Relaxed structures from a DFT study of Zn on Hf's site in HfSiO4 (I41/amd)

They can include metastable forms and reference structures, such as a clean host or a free molecule. Learned potentials proposed many of the starting structures, and made any amorphous part.

A periodic cell (Hf29O120Si30Zn), relaxed in HSE06:
180
Lattice="9.8859 3.2953 8.9375 3.2953 -9.8859 -8.9375 -3.2953 9.8859 -8.9375" pbc="T T T"
O 0.007 1.19 -15.988
O 1.212 -3.316 -14.478
O 1.211 -0.008 -13.817
Hf 3.291 -0.01 -13.394
Si -0.006 3.261 -13.403
O 3.339 -2.089 -13.016
O 3.308 2.073 -12.982
O 0.013 2.072 -12.299
O -0.039 4.496 -12.341
Si 3.327 -3.3 -11.926
Si 3.307 3.286 -11.912
O 2.08 -0.024 -11.494
O 4.496 -0.026 -11.488
O -2.084 6.587 -11.518
O 2.024 -3.305 -10.989
O 4.569 -3.297 -10.88
O 2.088 3.308 -10.841
O 4.514 3.296 -10.83
Si 3.299 -6.584 -10.425
Si 3.283 -0.042 -10.398
Hf 0.009 3.286 -10.436
Hf 6.598 3.297 -10.428
O 6.549 -1.215 -10.047
O 0.001 1.218 -9.998
O 6.599 1.21 -10.019
O -0.009 5.374 -10.011
O 3.297 -7.835 -9.386
O 3.3 1.225 -9.361
O 3.302 -5.414 -9.321
O 3.253 -1.19 -9.265
O 3.308 5.383 -9.333
Zn 3.068 -3.405 -9.185
Si 6.594 -0.012 -8.952
Hf 3.298 3.303 -8.943
Si -0.005 6.586 -8.93
O 1.188 -3.267 -8.547
O 1.2 3.297 -8.533
O 5.379 3.294 -8.522
O 7.804 3.296 -8.529
O 5.381 -6.587 -7.858
O 4.79 -2.881 -7.894
O 1.206 0 -7.85
O 5.396 0.011 -7.857
O 7.806 -0.023 -7.876
O -1.221 6.576 -7.861
O 1.211 6.587 -7.865
Hf 3.29 -6.608 -7.471
Hf 3.316 0.037 -7.497
Si -0.006 3.291 -7.451
Si 6.594 3.303 -7.45
Hf 3.304 6.599 -7.454
Si 6.385 -3.209 -7.303
O 3.289 2.079 -7.051
O 3.888 -2.229 -6.964
O 9.883 2.07 -7.03
O 3.299 4.503 -7.037
O 3.216 -4.682 -6.855
O 0.002 2.077 -6.38
O 6.606 2.093 -6.373
O -0.007 4.505 -6.383
O 6.58 4.51 -6.369
O -0.007 8.673 -6.377
O 6.474 -4.485 -6.336
O 6.631 -2.043 -6.245
Hf 6.573 -6.594 -5.955
Si 3.299 3.29 -5.966
Si 9.885 3.29 -5.958
Hf 0.003 6.59 -5.957
Hf 6.611 6.591 -5.968
Si 3.373 -3.477 -5.879
Hf 6.603 0.039 -5.931
O 2.126 -0.117 -5.592
O 8.677 0.009 -5.552
O 2.097 6.587 -5.571
O 4.528 6.595 -5.583
O 4.518 -6.652 -5.516
O 4.527 0.028 -5.542
O 8.653 6.487 -5.512
O 8.665 -3.324 -4.865
O 2.118 -3.171 -4.922
O 2.083 3.284 -4.897
O 4.51 3.27 -4.892
O 8.671 3.305 -4.882
O 2.083 9.894 -4.873
O 4.537 -3.412 -4.769
Si 3.311 -0.025 -4.476
Si 9.883 -0.004 -4.465
Hf -0.001 3.299 -4.476
Hf 6.592 3.311 -4.466
Si 3.319 6.589 -4.52
Hf 6.611 -3.291 -4.384
O 0.028 1.203 -4.07
O 0.05 5.374 -4.08
O 6.616 -5.385 -4.042
O 6.59 -1.198 -4.001
O 6.603 1.23 -4.044
O 6.558 5.382 -4.038
O 6.601 7.81 -4.047
O 9.889 -5.375 -3.393
O 3.342 -1.219 -3.379
O 9.843 -1.227 -3.408
O 3.262 1.2 -3.411
O 9.855 1.217 -3.404
O 3.345 5.371 -3.45
O 3.343 7.808 -3.449
Hf 9.903 -3.29 -2.975
Si 0.008 -0.004 -2.985
Si 6.597 0.027 -2.952
Hf 3.281 3.277 -2.993
Hf 9.885 3.283 -2.971
Si 6.596 6.598 -2.972
Hf 3.282 9.902 -2.984
Hf 3.301 -3.296 -2.946
O 11.978 -3.293 -2.585
O 1.209 3.291 -2.583
O 5.363 3.298 -2.563
O 7.793 3.316 -2.561
O 5.373 9.883 -2.572
O 5.386 -3.29 -2.514
O 7.814 -3.296 -2.536
O 1.22 -0.022 -1.911
O 5.377 0.039 -1.887
O 7.804 0.026 -1.876
O 5.391 6.604 -1.869
O 7.802 6.585 -1.888
Hf 3.297 6.598 -1.638
Si 6.605 -3.285 -1.457
Hf 3.298 0.006 -1.483
Hf 9.905 0.004 -1.482
Si 6.577 3.309 -1.49
Si 6.588 9.881 -1.501
O 9.896 -4.511 -1.08
O 3.288 -2.085 -1.066
O 9.899 -2.088 -1.083
O 3.294 2.098 -1.083
O 9.864 2.092 -1.08
O 3.238 4.527 -1.106
O 6.597 -2.069 -0.396
O 6.584 2.106 -0.403
O 6.563 4.53 -0.419
O 6.582 8.662 -0.425
O 6.594 11.087 -0.418
Si 9.892 -3.296 -0.005
Hf 0.004 -0.003 -0.006
Hf 6.596 0.016 0.011
Si 3.283 3.323 -0.013
Si 9.882 3.294 0.005
Hf 6.611 6.595 0.004
O 2.084 0.002 0.41
O 4.505 0.006 0.417
O 8.654 -0.011 0.436
O 4.033 6.606 0.355
O 8.649 6.588 0.42
O 8.675 -3.286 1.061
O 11.091 -3.323 1.082
O 4.497 3.334 1.065
O 8.663 3.304 1.077
Si 3.293 0.004 1.492
Si 9.896 -0.002 1.479
Hf 6.576 3.295 1.488
Hf 6.584 9.893 1.489
O 6.58 -1.206 1.913
O 6.575 1.223 1.909
O 6.523 5.396 1.874
O 6.514 7.789 1.879
O 9.91 -1.207 2.575
O 3.298 1.216 2.569
O 9.874 1.212 2.561
Si 6.587 0.009 2.983
Hf 9.886 3.286 2.974
Si 6.559 6.589 2.977
O 5.371 3.308 3.387
O 7.796 3.311 3.386
O 7.795 6.593 4.023
O 7.807 0.018 4.05
Hf 9.887 0.007 4.45
Si 6.584 3.304 4.464
O 9.884 2.08 4.874
O 6.582 2.089 5.539
O 8.676 3.287 7.021

A periodic cell (Hf29O120Si30Zn, charge -2), relaxed in HSE06:
180
Lattice="9.8859 3.2953 8.9375 3.2953 -9.8859 -8.9375 -3.2953 9.8859 -8.9375" pbc="T T T"
O 0.002 1.226 -15.987
Si 0 0.024 -14.904
O 1.203 -3.292 -14.487
O 1.213 0.014 -13.827
Hf 3.297 -0.013 -13.404
Si -0.003 3.284 -13.406
O 3.295 -2.084 -13.035
O 3.305 2.077 -12.986
O -0.001 2.079 -12.317
O -0.004 4.498 -12.326
Si 3.295 -3.296 -11.931
Hf 0.006 -0.008 -11.917
Si 3.295 3.29 -11.914
O 2.086 -0.019 -11.509
O 4.506 -0.02 -11.509
O -2.084 6.595 -11.488
O 2.013 -3.295 -10.987
O 4.577 -3.296 -10.987
O 2.079 3.298 -10.843
O 4.51 3.3 -10.842
Si 3.294 -6.554 -10.414
Si 3.296 -0.037 -10.414
Hf -0.009 3.292 -10.431
Hf 6.59 3.295 -10.428
O 6.602 -1.2 -10.024
O 0 1.215 -10.008
O 6.586 1.218 -10.012
O -0.004 5.376 -10.01
O 3.295 -7.813 -9.383
O 3.296 1.221 -9.383
O 3.295 -5.385 -9.316
O 3.295 -1.206 -9.316
O 3.299 5.368 -9.346
Hf 3.299 -9.86 -8.934
Zn 3.295 -3.296 -8.938
Si 6.59 0.001 -8.939
Hf 3.291 3.269 -8.934
Si 0 6.59 -8.938
O 1.206 -3.296 -8.56
O 5.385 -3.295 -8.56
O 1.204 3.29 -8.527
O 5.379 3.293 -8.523
O 7.802 3.297 -8.523
O 5.391 -6.603 -7.852
O 1.199 0.011 -7.852
O 5.39 0.012 -7.853
O 7.806 0 -7.867
O -1.215 6.594 -7.865
O 1.214 6.587 -7.865
Hf 3.295 -6.521 -7.468
Si 6.553 -3.297 -7.462
Hf 3.295 -0.07 -7.468
Si -0.011 3.29 -7.454
Si 6.59 3.295 -7.447
Hf 3.298 6.581 -7.444
O 3.292 2.069 -7.049
O 9.886 2.094 -7.031
O 3.295 4.496 -7.031
O 3.295 -4.578 -6.889
O 3.296 -2.014 -6.889
O 6.571 -4.506 -6.366
O 6.572 -2.087 -6.366
O -0.014 2.082 -6.373
O 6.601 2.084 -6.371
O -0.005 4.507 -6.388
O 6.58 4.506 -6.371
O 0.004 8.674 -6.388
Hf 6.58 -6.589 -5.956
Hf 0.011 -0.003 -5.956
Hf 6.583 -0.006 -5.958
Si 3.295 3.271 -5.966
Hf 0 6.59 -5.955
Hf 6.598 6.596 -5.958
Si 3.295 -3.296 -5.945
O 8.669 0.001 -5.558
O 4.511 6.589 -5.558
O 4.52 -6.628 -5.521
O 2.071 0.036 -5.521
O 4.524 0.037 -5.52
O 2.092 6.586 -5.549
O 8.657 6.553 -5.52
O 8.668 -3.306 -4.889
O 2.082 3.281 -4.889
O 4.509 3.272 -4.889
O 8.672 3.318 -4.889
O 2.086 9.886 -4.886
O 2.084 -3.295 -4.84
O 4.506 -3.296 -4.84
Hf 6.578 -3.297 -4.471
Si 3.298 0.01 -4.468
Si 9.875 0.002 -4.469
Hf -0.002 3.307 -4.467
Hf 6.59 3.295 -4.469
Si 3.306 6.588 -4.469
O 6.591 -5.382 -4.052
O -0.001 5.379 -4.098
O 6.604 -1.214 -4.049
O -0.01 1.218 -4.049
O 6.614 1.214 -4.048
O 6.567 5.376 -4.048
O 6.576 7.804 -4.049
O 9.889 -5.378 -3.394
O 3.299 -1.204 -3.389
O 9.849 -1.225 -3.417
O 3.296 1.216 -3.379
O 9.849 1.228 -3.417
O 3.332 5.362 -3.417
O 3.332 7.815 -3.417
Hf 3.295 -3.296 -2.983
Hf 9.888 -3.285 -2.982
Si 0 0.004 -2.977
Si 6.614 0 -2.972
Hf 3.289 3.303 -2.98
Si 6.566 6.59 -2.972
Hf 3.293 9.875 -2.982
O 5.379 -3.3 -2.55
O 7.803 -3.309 -2.565
O 11.97 -3.276 -2.571
O 1.208 3.313 -2.572
O 5.379 3.284 -2.567
O 7.802 3.306 -2.567
O 5.378 9.899 -2.565
O 1.216 -0.003 -1.905
O 5.389 -0.001 -1.907
O 7.817 -0.003 -1.888
O 5.364 6.593 -1.888
O 7.792 6.591 -1.907
Si 6.596 -3.306 -1.484
Hf 3.304 0.003 -1.494
Hf 9.956 0 -1.47
Si 6.59 3.295 -1.491
Hf 3.225 6.59 -1.47
Si 6.585 9.896 -1.484
O 9.89 -4.514 -1.074
O 3.299 -2.081 -1.073
O 9.874 -2.096 -1.086
O 3.295 2.079 -1.07
O 9.873 2.094 -1.085
O 3.308 4.496 -1.085
O 6.595 -2.091 -0.411
O 6.593 2.083 -0.415
O 6.588 4.506 -0.415
O 6.586 8.681 -0.41
O 6.587 11.108 -0.408
Si 9.887 -3.297 -0.002
Hf 6.617 -0.004 -0.004
Si 3.297 3.296 0.001
Si 9.884 3.294 0.001
Hf 6.564 6.594 -0.004
O 2.091 0.004 0.41
O 4.518 0.003 0.408
O 8.664 0 0.445
O 4.517 6.59 0.445
O 8.663 6.587 0.408
O 8.67 -3.296 1.07
O 11.087 -3.308 1.084
O 4.514 3.299 1.074
O 8.667 3.291 1.074
Si 3.306 0.005 1.484
Si 9.923 0.001 1.476
Hf 6.59 3.295 1.49
Hf 6.587 9.895 1.493
O 6.588 -1.216 1.905
O 6.586 1.214 1.904
O 6.595 5.376 1.904
O 6.593 7.806 1.905
O 9.904 -1.209 2.571
O 3.309 1.212 2.564
O 9.905 1.21 2.571
Si 6.595 -0.001 2.977
Si 6.586 6.591 2.977
O 5.378 3.298 3.394
O 7.803 3.292 3.394
O 7.808 0.01 4.049
O 7.799 6.59 4.051
Hf 9.898 0.001 4.466
Si 6.591 3.295 4.469
O 9.885 2.086 4.886
O 6.587 2.082 5.544
O 8.671 3.29 7.033

A periodic cell (Hf29O120Si30Zn), relaxed in DD-r2SCAN (26.9% exact exchange):
180
Lattice="9.8282 3.2761 8.9057 3.2761 -9.8282 -8.9057 -3.2761 9.8282 -8.9057" pbc="T T T"
O 0.007 1.184 -15.93
O 1.208 -3.298 -14.424
O 1.206 -0.008 -13.773
Si -0.006 3.241 -13.357
Hf 3.272 -0.013 -13.348
O 3.321 -2.079 -12.967
O 3.288 2.056 -12.933
O 0.011 2.058 -12.261
O -0.041 4.472 -12.305
Si 3.308 -3.283 -11.883
Si 3.286 3.264 -11.871
O 2.067 -0.03 -11.45
O -2.069 6.547 -11.477
O 4.473 -0.032 -11.444
O 2.013 -3.288 -10.952
O 4.541 -3.279 -10.841
O 2.072 3.285 -10.808
O 4.487 3.272 -10.797
Si 3.281 -6.541 -10.388
Si 3.265 -0.052 -10.363
Hf 0.003 3.265 -10.399
Hf 6.558 3.275 -10.393
O 6.512 -1.215 -10.004
O 0.001 1.21 -9.96
O 6.561 1.2 -9.981
O -0.01 5.339 -9.974
O 3.278 -7.787 -9.358
O 3.283 -5.374 -9.295
O 3.28 1.208 -9.332
O 3.288 5.345 -9.306
Zn 3.059 -3.374 -9.151
O 3.236 -1.199 -9.24
Si 6.556 -0.015 -8.921
Hf 3.275 3.277 -8.913
Si -0.005 6.545 -8.901
O 1.192 -3.247 -8.512
O 1.19 3.275 -8.5
O 5.345 3.27 -8.49
O 7.76 3.274 -8.497
O 4.785 -2.87 -7.878
O 7.764 -0.024 -7.853
O 5.349 -6.553 -7.835
O 1.201 -0.004 -7.828
O 5.364 0.008 -7.834
O -1.215 6.536 -7.839
O 1.207 6.546 -7.843
Hf 3.297 0.025 -7.471
Hf 3.271 -6.568 -7.448
Si -0.012 3.27 -7.427
Si 6.555 3.282 -7.426
Hf 3.284 6.556 -7.429
Si 6.371 -3.193 -7.283
O 3.882 -2.218 -6.954
O 3.269 2.058 -7.024
O 9.826 2.057 -7.003
O 3.279 4.472 -7.011
O 3.201 -4.649 -6.837
O 0.001 2.06 -6.363
O 6.568 2.078 -6.356
O -0.008 4.478 -6.365
O 6.54 4.483 -6.353
O -0.006 8.618 -6.36
O 6.445 -4.464 -6.324
O 6.601 -2.032 -6.231
Hf 6.536 -6.558 -5.935
Si 3.358 -3.451 -5.867
Hf 6.567 0.036 -5.911
Si 3.279 3.265 -5.947
Si 9.828 3.27 -5.939
Hf 0.004 6.549 -5.937
Hf 6.573 6.552 -5.949
O 2.113 -0.124 -5.57
O 4.503 6.554 -5.56
O 4.494 -6.612 -5.494
O 4.503 0.021 -5.52
O 8.626 0.009 -5.53
O 2.083 6.545 -5.549
O 8.603 6.45 -5.493
O 8.615 -3.308 -4.851
O 2.108 -3.145 -4.918
O 4.485 3.247 -4.881
O 2.069 3.261 -4.885
O 8.619 3.285 -4.871
O 2.071 9.834 -4.861
O 4.515 -3.39 -4.763
Si 3.292 -0.029 -4.462
Hf 0 3.278 -4.461
Hf 6.553 3.29 -4.453
Si 3.299 6.548 -4.504
Hf 6.575 -3.274 -4.37
Si 9.826 -0.005 -4.45
O 0.03 1.196 -4.053
O 0.052 5.339 -4.062
O 6.576 -5.354 -4.025
O 6.553 -1.196 -3.984
O 6.565 1.222 -4.027
O 6.521 5.348 -4.024
O 6.565 7.764 -4.032
O 9.831 -5.345 -3.386
O 3.325 -1.216 -3.371
O 9.786 -1.223 -3.401
O 3.243 1.192 -3.406
O 9.798 1.21 -3.397
O 3.324 5.336 -3.441
O 3.322 7.76 -3.44
Hf 9.845 -3.273 -2.965
Si 0.008 -0.005 -2.976
Hf 3.262 3.257 -2.985
Hf 9.827 3.262 -2.962
Si 6.559 6.558 -2.965
Hf 3.264 9.84 -2.976
Hf 3.284 -3.278 -2.939
Si 6.561 0.024 -2.943
O 11.907 -3.274 -2.573
O 1.205 3.274 -2.57
O 5.33 3.278 -2.551
O 5.341 9.823 -2.561
O 5.353 -3.275 -2.504
O 7.77 -3.28 -2.524
O 7.749 3.296 -2.55
O 1.215 -0.022 -1.909
O 5.345 0.037 -1.886
O 7.762 0.023 -1.875
O 7.754 6.545 -1.885
O 5.357 6.565 -1.875
Hf 3.28 6.557 -1.631
Si 6.566 -3.27 -1.454
Hf 3.28 0.004 -1.479
Hf 9.851 0.002 -1.477
Si 6.539 3.287 -1.486
Si 6.55 9.822 -1.498
O 9.838 -4.489 -1.073
O 3.27 -2.073 -1.06
O 9.842 -2.076 -1.077
O 3.276 2.084 -1.078
O 9.806 2.076 -1.074
O 3.218 4.505 -1.093
O 6.558 -2.059 -0.4
O 6.547 2.089 -0.407
O 6.522 4.503 -0.422
O 6.543 8.609 -0.429
O 6.557 11.024 -0.423
Si 9.834 -3.279 -0.007
Hf 0.004 -0.003 -0.008
Hf 6.56 0.012 0.009
Si 3.264 3.301 -0.014
Si 9.824 3.272 0.004
Hf 6.551 6.555 0.005
O 2.072 0.001 0.411
O 4.482 0.004 0.418
O 8.607 -0.014 0.436
O 8.589 6.548 0.422
O 4.052 6.568 0.359
O 8.623 -3.269 1.052
O 11.028 -3.306 1.072
O 4.473 3.31 1.056
O 8.612 3.284 1.068
Si 3.275 0.002 1.485
Si 9.844 -0.004 1.471
Hf 6.539 3.274 1.481
Hf 6.547 9.833 1.482
O 6.543 -1.204 1.908
O 6.539 1.215 1.904
O 6.482 5.36 1.872
O 6.473 7.744 1.878
O 9.814 1.205 2.546
O 9.856 -1.203 2.559
O 3.281 1.207 2.555
Si 6.55 0.005 2.97
Hf 9.829 3.265 2.962
Si 6.521 6.549 2.966
O 5.339 3.284 3.378
O 7.753 3.291 3.378
O 7.764 0.014 4.03
O 7.753 6.552 4.004
Hf 9.832 0.006 4.431
Si 6.547 3.282 4.447
O 9.827 2.065 4.859
O 6.544 2.072 5.514
O 8.624 3.267 6.991

A periodic cell (Hf29O120Si30Zn, charge -2), relaxed in DD-r2SCAN (26.9% exact exchange):
180
Lattice="9.8282 3.2761 8.9057 3.2761 -9.8282 -8.9057 -3.2761 9.8282 -8.9057" pbc="T T T"
O 0.002 1.222 -15.926
Si 0 0.025 -14.85
O 1.197 -3.272 -14.43
O 1.208 0.015 -13.781
Hf 3.277 -0.012 -13.356
Si -0.003 3.265 -13.358
O 3.276 -2.071 -12.984
O 3.286 2.063 -12.935
O -0.002 2.065 -12.277
O -0.005 4.474 -12.286
Si 3.276 -3.276 -11.887
Hf 0.005 -0.008 -11.874
Si 3.275 3.271 -11.871
O 2.072 -0.021 -11.463
O 4.481 -0.022 -11.463
O -2.07 6.557 -11.442
O 2.001 -3.276 -10.949
O 4.55 -3.277 -10.949
O 2.065 3.278 -10.807
O 4.484 3.28 -10.806
Si 3.275 -6.509 -10.376
Si 3.276 -0.043 -10.376
Hf -0.011 3.273 -10.394
Hf 6.552 3.276 -10.39
O 6.564 -1.194 -9.983
O -0.001 1.21 -9.968
O 6.548 1.213 -9.972
O -0.004 5.343 -9.97
O 3.275 -7.764 -9.353
O 3.276 1.211 -9.353
O 3.276 -5.345 -9.286
O 3.275 -1.208 -9.286
O 3.279 5.334 -9.316
Hf 3.28 -9.801 -8.902
Zn 3.276 -3.276 -8.906
Si 6.551 0.002 -8.907
Hf 3.271 3.248 -8.902
Si -0.001 6.552 -8.905
O 1.207 -3.276 -8.524
O 5.344 -3.276 -8.524
O 1.198 3.271 -8.493
O 5.345 3.273 -8.488
O 7.758 3.278 -8.488
O 5.357 -6.565 -7.827
O 1.194 0.012 -7.827
O 5.356 0.013 -7.829
O 7.762 0.001 -7.843
O 1.209 6.548 -7.841
O -1.21 6.556 -7.841
Hf 3.275 -6.482 -7.443
Si 6.509 -3.277 -7.435
Hf 3.276 -0.07 -7.443
Si -0.012 3.271 -7.427
Si 6.552 3.276 -7.42
Hf 3.278 6.542 -7.417
O 3.273 2.054 -7.021
O 9.828 2.081 -7.001
O 3.275 4.47 -7.001
O 3.275 -4.55 -6.862
O 3.276 -2.002 -6.862
O -0.015 2.069 -6.354
O 6.563 2.07 -6.351
O -0.005 4.482 -6.368
O 6.54 4.482 -6.351
O 0.004 8.622 -6.368
O 6.53 -4.482 -6.348
O 6.531 -2.073 -6.347
Hf 6.541 -6.55 -5.935
Si 3.276 -3.276 -5.923
Hf 0.01 -0.002 -5.935
Hf 6.544 -0.006 -5.937
Si 3.275 3.251 -5.945
Hf -0.001 6.552 -5.933
Hf 6.559 6.558 -5.937
O 4.494 -6.589 -5.497
O 2.057 0.037 -5.497
O 4.498 0.037 -5.497
O 8.617 0.001 -5.534
O 2.077 6.548 -5.525
O 8.605 6.515 -5.497
O 4.486 6.551 -5.534
O 8.614 -3.286 -4.875
O 2.067 3.261 -4.875
O 4.484 3.252 -4.876
O 8.619 3.3 -4.876
O 2.073 9.829 -4.872
O 2.07 -3.276 -4.826
O 4.481 -3.276 -4.826
Hf 6.539 -3.278 -4.455
Si 3.278 0.01 -4.452
Si 9.817 0.003 -4.453
Hf -0.003 3.288 -4.45
Hf 6.552 3.276 -4.452
Si 3.286 6.549 -4.453
O -0.001 5.347 -4.079
O 6.552 -5.349 -4.033
O 6.567 -1.208 -4.029
O -0.011 1.213 -4.03
O 6.576 1.208 -4.029
O 6.527 5.344 -4.029
O 6.536 7.76 -4.029
O 9.831 -5.345 -3.385
O 3.28 -1.198 -3.38
O 9.791 -1.219 -3.408
O 3.277 1.211 -3.371
O 9.791 1.223 -3.408
O 3.312 5.329 -3.408
O 3.312 7.77 -3.408
Hf 3.276 -3.276 -2.972
Hf 9.83 -3.265 -2.97
Si 0 0.005 -2.966
Si 6.577 0 -2.96
Hf 3.27 3.283 -2.968
Si 6.526 6.552 -2.96
Hf 3.273 9.817 -2.97
O 7.759 -3.291 -2.551
O 11.898 -3.254 -2.557
O 1.203 3.296 -2.558
O 5.346 3.265 -2.554
O 7.758 3.287 -2.554
O 5.344 9.843 -2.551
O 5.345 -3.281 -2.537
O 1.21 -0.002 -1.902
O 5.357 -0.001 -1.904
O 7.774 -0.003 -1.884
O 5.329 6.555 -1.884
O 7.746 6.553 -1.904
Si 6.557 -3.287 -1.478
Hf 3.286 0.003 -1.488
Hf 9.898 0 -1.462
Si 6.552 3.276 -1.485
Hf 3.206 6.552 -1.462
Si 6.546 9.839 -1.478
O 9.831 -4.489 -1.066
O 3.279 -2.067 -1.064
O 9.815 -2.082 -1.078
O 3.276 2.065 -1.062
O 9.815 2.08 -1.076
O 3.289 4.471 -1.076
O 6.557 -2.078 -0.412
O 6.554 2.07 -0.417
O 6.549 4.482 -0.417
O 6.546 8.63 -0.412
O 6.549 11.046 -0.41
Si 9.828 -3.278 -0.001
Hf 6.579 -0.004 -0.003
Si 3.277 3.277 0.002
Si 9.826 3.275 0.002
Hf 6.524 6.556 -0.003
O 2.077 0.005 0.413
O 4.494 0.003 0.411
O 8.616 0 0.448
O 8.609 6.549 0.411
O 4.487 6.552 0.448
O 8.617 -3.277 1.063
O 11.023 -3.289 1.077
O 4.489 3.28 1.067
O 8.615 3.272 1.067
Si 3.287 0.005 1.479
Si 9.871 0.001 1.471
Hf 6.552 3.276 1.485
Hf 6.549 9.838 1.489
O 6.55 -1.211 1.902
O 6.547 1.209 1.901
O 6.556 5.343 1.901
O 6.553 7.763 1.902
O 9.848 -1.203 2.558
O 3.29 1.207 2.551
O 9.849 1.205 2.558
Si 6.557 -0.001 2.966
Si 6.546 6.553 2.966
O 5.344 3.279 3.386
O 7.759 3.273 3.386
O 7.765 0.01 4.031
O 7.755 6.552 4.033
Hf 9.84 0.002 4.451
Si 6.552 3.276 4.453
O 9.827 2.073 4.873
O 6.548 2.068 5.52
O 8.619 3.272 7.005

A periodic cell (Hf29O120Si30Zn), relaxed in r2SCAN:
180
Lattice="9.8719 3.2906 8.956 3.2906 -9.8719 -8.956 -3.2906 9.8719 -8.956" pbc="T T T"
O 0.007 1.192 -16.021
O 1.215 -3.313 -14.507
O 1.213 -0.008 -13.85
Hf 3.286 -0.013 -13.424
Si -0.005 3.256 -13.432
O 3.335 -2.086 -13.042
O 3.303 2.062 -13.007
O -0.042 4.493 -12.371
O 0.012 2.064 -12.328
Si 3.322 -3.297 -11.95
Si 3.301 3.278 -11.938
O 2.073 -0.03 -11.518
O 4.494 -0.032 -11.511
O -2.076 6.576 -11.544
O 2.02 -3.301 -11.011
O 4.566 -3.292 -10.903
O 2.08 3.3 -10.867
O 4.51 3.286 -10.856
Hf 0.004 3.279 -10.457
Hf 6.588 3.289 -10.452
Si 3.295 -6.569 -10.447
Si 3.279 -0.052 -10.421
O 6.54 -1.222 -10.062
O 0.001 1.217 -10.018
O 6.59 1.208 -10.04
O -0.01 5.361 -10.032
O 3.293 -7.823 -9.409
O 3.294 1.217 -9.383
O 3.303 5.367 -9.357
O 3.299 -5.395 -9.344
O 3.249 -1.205 -9.29
Zn 3.074 -3.389 -9.2
Si 6.585 -0.014 -8.971
Hf 3.29 3.292 -8.963
Si -0.004 6.574 -8.951
O 1.197 -3.261 -8.564
O 1.198 3.29 -8.55
O 5.367 3.285 -8.54
O 7.797 3.289 -8.547
O 5.37 -6.582 -7.877
O 4.811 -2.883 -7.942
O 1.208 -0.006 -7.87
O 5.386 0.011 -7.876
O 7.8 -0.023 -7.895
O -1.223 6.564 -7.881
O 1.214 6.575 -7.884
Hf 3.286 -6.597 -7.489
Hf 3.311 0.026 -7.514
Si -0.011 3.284 -7.469
Si 6.584 3.296 -7.468
Hf 3.299 6.585 -7.47
Si 6.403 -3.209 -7.326
O 3.283 2.066 -7.066
O 3.294 4.495 -7.052
O 3.889 -2.213 -6.982
O 9.87 2.064 -7.044
O 3.213 -4.67 -6.88
O 6.476 -4.487 -6.358
O 0.002 2.067 -6.398
O 6.598 2.085 -6.39
O -0.008 4.499 -6.399
O 6.569 4.505 -6.387
O -0.006 8.654 -6.394
O 6.632 -2.04 -6.265
Hf 6.565 -6.588 -5.969
Si 3.294 3.279 -5.981
Si 9.872 3.285 -5.972
Hf 0.004 6.578 -5.971
Hf 6.602 6.58 -5.983
Si 3.371 -3.467 -5.9
Hf 6.596 0.037 -5.945
O 2.12 -0.126 -5.604
O 4.526 0.025 -5.551
O 8.662 0.009 -5.563
O 2.091 6.574 -5.581
O 4.525 6.583 -5.593
O 4.516 -6.641 -5.527
O 8.639 6.478 -5.525
O 8.651 -3.323 -4.877
O 2.113 -3.16 -4.943
O 2.077 3.276 -4.911
O 4.507 3.261 -4.907
O 8.655 3.301 -4.896
O 2.078 9.877 -4.887
O 4.536 -3.407 -4.787
Si 3.307 -0.029 -4.487
Si 9.87 -0.006 -4.476
Hf 0 3.293 -4.487
Hf 6.583 3.304 -4.478
Si 3.315 6.577 -4.529
Hf 6.604 -3.289 -4.395
O 6.606 -5.376 -4.05
O 0.031 1.203 -4.078
O 6.595 1.229 -4.052
O 0.051 5.361 -4.086
O 6.595 7.801 -4.057
O 6.581 -1.204 -4.009
O 6.55 5.369 -4.048
O 3.34 5.357 -3.458
O 3.338 7.797 -3.458
O 9.875 -5.367 -3.403
O 3.34 -1.224 -3.389
O 9.829 -1.231 -3.419
O 3.256 1.199 -3.423
O 9.841 1.217 -3.415
Hf 3.298 -3.293 -2.955
Hf 9.889 -3.288 -2.982
Si 0.008 -0.005 -2.993
Si 6.59 0.024 -2.96
Hf 3.276 3.271 -3.001
Hf 9.87 3.276 -2.979
Si 6.589 6.587 -2.982
Hf 3.278 9.884 -2.992
O 11.958 -3.288 -2.59
O 1.212 3.289 -2.587
O 5.351 3.292 -2.567
O 7.785 3.311 -2.566
O 5.362 9.866 -2.577
O 5.375 -3.29 -2.52
O 7.807 -3.295 -2.541
O 1.223 -0.023 -1.918
O 5.367 0.037 -1.895
O 7.799 0.023 -1.883
O 5.379 6.594 -1.884
O 7.792 6.573 -1.894
Hf 3.296 6.586 -1.639
Si 6.596 -3.285 -1.462
Hf 3.295 0.004 -1.487
Hf 9.894 0.002 -1.486
Si 6.568 3.302 -1.495
Si 6.579 9.866 -1.506
O 9.882 -4.511 -1.081
O 3.285 -2.08 -1.068
O 9.886 -2.083 -1.085
O 3.289 2.091 -1.086
O 9.849 2.083 -1.082
O 3.231 4.527 -1.101
O 6.587 -2.066 -0.401
O 6.576 2.096 -0.408
O 6.55 4.524 -0.423
O 6.571 8.645 -0.429
O 6.586 11.075 -0.423
Si 9.878 -3.294 -0.007
Hf 0.004 -0.002 -0.008
Hf 6.589 0.012 0.009
Si 3.278 3.315 -0.013
Si 9.867 3.286 0.004
Hf 6.582 6.584 0.006
O 2.079 0.001 0.411
O 4.504 0.004 0.418
O 8.643 -0.015 0.437
O 4.075 6.595 0.358
O 8.626 6.577 0.422
O 8.659 -3.283 1.06
O 11.079 -3.32 1.08
O 4.495 3.324 1.064
O 8.647 3.299 1.076
Si 3.29 0.002 1.494
Si 9.888 -0.004 1.479
Hf 6.567 3.288 1.489
Hf 6.576 9.878 1.49
O 6.572 -1.211 1.917
O 6.568 1.222 1.913
O 6.511 5.381 1.881
O 6.502 7.78 1.886
O 9.901 -1.211 2.575
O 3.295 1.214 2.571
O 9.857 1.212 2.563
Si 6.579 0.005 2.987
Hf 9.872 3.279 2.978
Si 6.55 6.577 2.983
O 5.36 3.299 3.395
O 7.79 3.305 3.394
O 7.79 6.581 4.029
O 7.801 0.013 4.055
Hf 9.874 0.005 4.456
Si 6.576 3.296 4.472
O 9.87 2.072 4.885
O 6.573 2.079 5.547
O 8.66 3.282 7.032
